Relaxed structures from a DFT study of these cases:
- cleavage on the (100) plane of Ir (Fm-3m)
- the (100) surface of Ir (Fm-3m); cut between atomic planes 1.92 Å apart

They can include metastable forms, forms that only their symmetry keeps from distorting, and reference structures, such as a clean host or a free molecule. Many lattices were held, and may come from another functional. Learned potentials proposed many of the starting structures, and made any amorphous part.

The crystal (Ir), relaxed in r2SCAN with the lattice free:
{"group": "Fm-3m", "cell": {"a": 3.843}, "sites": [["Ir", "4a", 0, 0, 0]]}

A slab (8 Ir atoms), relaxed in r2SCAN with the first 2 atoms held:
8
Lattice="2.7177 0 0 0 2.7177 0 0 0 26" pbc="T T F"
Ir 0 0 12.015
Ir 1.359 1.359 13.937
Ir 1.359 1.359 6.333
Ir 0 0 8.146
Ir 1.359 1.359 10.089
Ir 0 0 15.863
Ir 1.359 1.359 17.806
Ir 0 0 19.619

The crystal (Ir), relaxed in PBEsol with the lattice free:
{"group": "Fm-3m", "cell": {"a": 3.83}, "sites": [["Ir", "4a", 0, 0, 0]]}

The crystal (Ir), relaxed in RPBE with the lattice free:
{"group": "Fm-3m", "cell": {"a": 3.885}, "sites": [["Ir", "4a", 0, 0, 0]]}
